Relaxed crystal structures

ZnInAsTe (I212121), relaxed in r2SCAN+rVV10:
{"group": "I2_12_12_1", "cell": {"a": 6.043, "b": 6.065, "c": 12.278}, "sites": [["Zn", "4c", 0, 0.25, 0.14], ["In", "4c", 0, 0.25, 0.6426], ["As", "4a", 0.7764, 0, 0.25], ["Te", "4b", 0.25, 0.0216, 0]]}
